Relaxed surfaces of Tl4CaTe3 (I4/mcm)

Miller indices refer to the conventional cell with roughly a = 8.8 Å, c = 12.8 Å. A slab's termination, or an adsorbate's site, needn't be the most stable one. Unless it was free, the lattice is the bulk crystal's, which may come from another functional.

A (001) slab (4 Ca, 12 Te and 16 Tl atoms), relaxed in r2SCAN+rVV10 with the first 10 atoms held:
32
Lattice="8.8446 0 0 0 8.8446 0 0 0 28.0286" pbc="T T F"
Tl 5.707 1.285 12.872
Tl 1.285 3.137 12.872
Tl 7.56 5.707 12.872
Tl 3.137 7.56 12.872
Te 0 0 14.014
Te 4.422 4.422 14.014
Tl 3.137 1.285 15.156
Tl 7.56 3.137 15.156
Tl 1.285 5.707 15.156
Tl 5.707 7.56 15.156
Te 0 0 7.72
Tl 5.898 0.956 8.491
Tl 0.956 2.946 8.491
Tl 7.889 5.898 8.491
Tl 2.946 7.889 8.491
Te 2.932 1.552 10.707
Te 7.292 2.932 10.707
Te 1.552 5.912 10.707
Te 5.912 7.292 10.707
Ca 0 0 10.841
Ca 4.422 4.422 10.938
Ca 0 0 17.09
Ca 4.422 4.422 17.187
Te 5.975 1.49 17.322
Te 1.49 2.87 17.322
Te 7.355 5.975 17.322
Te 2.87 7.355 17.322
Tl 3.466 1.476 19.537
Tl 7.369 3.466 19.537
Tl 1.476 5.378 19.537
Tl 5.378 7.369 19.537
Te 4.422 4.422 20.308

A (001) slab (4 Ca, 12 Te and 16 Tl atoms), relaxed in r2SCAN+rVV10 with the first 10 atoms held:
32
Lattice="8.8446 0 0 0 8.8446 0 0 0 26.8867" pbc="T T F"
Tl 5.707 1.285 12.872
Tl 1.285 3.137 12.872
Tl 7.56 5.707 12.872
Tl 3.137 7.56 12.872
Te 0 0 14.014
Te 4.422 4.422 14.014
Tl 3.137 1.285 15.156
Tl 7.56 3.137 15.156
Tl 1.285 5.707 15.156
Tl 5.707 7.56 15.156
Te 0 0 7.755
Te 4.422 4.422 7.755
Tl 5.788 1.366 8.392
Tl 1.366 3.056 8.392
Tl 7.479 5.788 8.392
Tl 3.056 7.479 8.392
Ca 0 0 10.753
Ca 4.422 4.422 10.753
Te 2.952 1.47 10.964
Te 7.374 2.952 10.964
Te 1.47 5.893 10.964
Te 5.893 7.374 10.964
Ca 0 0 17.018
Ca 4.422 4.422 17.018
Te 5.938 1.516 17.647
Te 1.516 2.907 17.647
Te 7.329 5.938 17.647
Te 2.907 7.329 17.647
Tl 3.247 1.175 19.6
Tl 7.67 3.247 19.6
Tl 1.175 5.597 19.6
Tl 5.597 7.67 19.6

A (110) slab (4 Ca, 12 Te and 16 Tl atoms), relaxed in r2SCAN+rVV10:
32
Lattice="9.0233 0 0 -0.3537 9.0163 0 0 0 27.5282" pbc="T T F"
Te 7.983 8.303 7.731
Tl 8.379 2.458 7.774
Tl 2.128 8.468 7.774
Tl 8.418 5.54 9.196
Tl 5.206 8.629 9.196
Te 2.178 2.266 9.532
Te 6.691 2.321 10.624
Te 2.057 6.777 10.624
Ca 0.024 0.025 10.715
Ca 4.274 4.445 10.771
Te 6.462 6.72 11.574
Tl 3.685 0.747 11.892
Tl 0.602 3.712 11.892
Tl 6.593 0.462 13.774
Te 0.746 0.776 13.768
Te 3.589 3.733 13.76
Tl 6.765 4.046 13.754
Tl 0.203 6.606 13.774
Tl 3.778 6.918 13.754
Tl 3.733 0.796 15.636
Tl 0.649 3.761 15.636
Te 6.543 6.804 15.954
Ca 0.061 0.063 16.757
Ca 4.31 4.483 16.814
Te 6.667 2.187 16.904
Te 1.924 6.748 16.904
Te 2.156 2.243 17.997
Tl 7.798 4.896 18.332
Tl 4.586 7.984 18.332
Tl 4.98 2.05 19.754
Tl 1.853 5.056 19.754
Te 5.021 5.222 19.797

A (100) slab (6 Ca, 18 Te and 24 Tl atoms), relaxed in r2SCAN+rVV10 with the first 16 atoms held:
48
Lattice="8.8446 0 0 0 13.0086 0 0 0 27.0019" pbc="T T F"
Ca 4.422 0 11.932
Te 4.422 3.252 11.932
Ca 4.422 6.504 11.932
Te 4.422 9.756 11.932
Tl 7.56 2.11 13.217
Tl 1.285 4.394 13.217
Tl 1.285 8.615 13.217
Tl 7.56 10.898 13.217
Te 1.471 0 13.404
Te 7.373 6.504 13.404
Te 5.894 0 14.883
Te 2.951 6.504 14.883
Tl 3.137 2.11 15.07
Tl 5.707 4.394 15.07
Tl 5.707 8.615 15.07
Tl 3.137 10.898 15.07
Te 0 3.252 7.596
Te 0 9.756 7.596
Ca 0.303 0 7.885
Ca 8.542 6.504 7.885
Tl 5.773 2.303 8.739
Tl 3.072 4.202 8.739
Tl 3.072 8.807 8.739
Tl 5.773 10.706 8.739
Te 3.107 0 9.041
Te 5.738 6.504 9.041
Te 7.322 0 10.422
Te 1.522 6.504 10.422
Tl 1.298 2.082 10.704
Tl 7.547 4.422 10.704
Tl 7.547 8.586 10.704
Tl 1.298 10.926 10.704
Ca 0.034 0 16.303
Ca 8.811 6.504 16.303
Te 0 3.252 16.392
Te 0 9.756 16.392
Te 2.936 0 17.682
Tl 5.741 1.968 17.669
Tl 3.103 4.536 17.669
Te 5.909 6.504 17.682
Tl 3.103 8.473 17.669
Tl 5.741 11.04 17.669
Te 7.637 0 19.229
Te 1.208 6.504 19.229
Tl 1.209 2.086 19.33
Tl 7.636 4.418 19.33
Tl 7.636 8.59 19.33
Tl 1.209 10.922 19.33

A (103) slab (6 Ca, 18 Te and 24 Tl atoms), relaxed in r2SCAN+rVV10 with the first 17 atoms held:
48
Lattice="8.8446 0 0 -4.4223 14.7756 0 0 0 27.412" pbc="T T F"
Te 4.422 11.129 11.759
Te 7.373 3.077 12.085
Tl 3.137 7.809 12.115
Tl -1.285 12.785 12.219
Ca 4.422 1.756 12.733
Tl 5.707 5.502 13.246
Te 1.471 0.435 13.38
Tl 1.285 10.478 13.35
Te 0 7.158 13.706
Te 1.471 13.882 14.032
Tl 1.285 3.838 14.062
Tl 5.707 8.815 14.166
Ca 4.422 12.56 14.679
Tl 7.56 1.531 15.193
Tl 3.137 6.507 15.297
Te -1.471 11.239 15.327
Te 4.422 3.187 15.653
Tl -0.936 7.317 7.456
Te 0.034 4.267 8.08
Te -1.867 10.832 8.062
Tl 2.956 5.409 8.313
Tl 5.878 3.562 9.2
Ca 4.491 9.447 9.237
Tl 0.86 11.999 9.175
Tl -2.988 13.405 9.313
Te 1.607 8.227 9.391
Te 4.342 0.258 9.939
Tl 1.243 2.001 10.11
Te 6.015 6.972 10.212
Ca 0.051 5.688 10.838
Tl -1.131 9.545 11.007
Tl 3.001 14.512 11.168
Te 2.981 4.401 11.536
Te 2.951 9.977 16.093
Tl -1.481 14.643 16.1
Tl -1.199 4.899 16.22
Ca 0.054 8.581 16.392
Tl 1.281 12.584 17.062
Te 6.104 7.486 17.521
Te 4.291 14.022 17.524
Tl 0.735 2.413 17.877
Tl 5.702 1.064 17.979
Tl -3.185 11.183 18.044
Ca 4.506 4.916 18.116
Te 1.604 6.248 18.124
Tl 3.474 8.745 19.017
Te 6.922 3.5 19.417
Tl -0.957 6.423 20.09
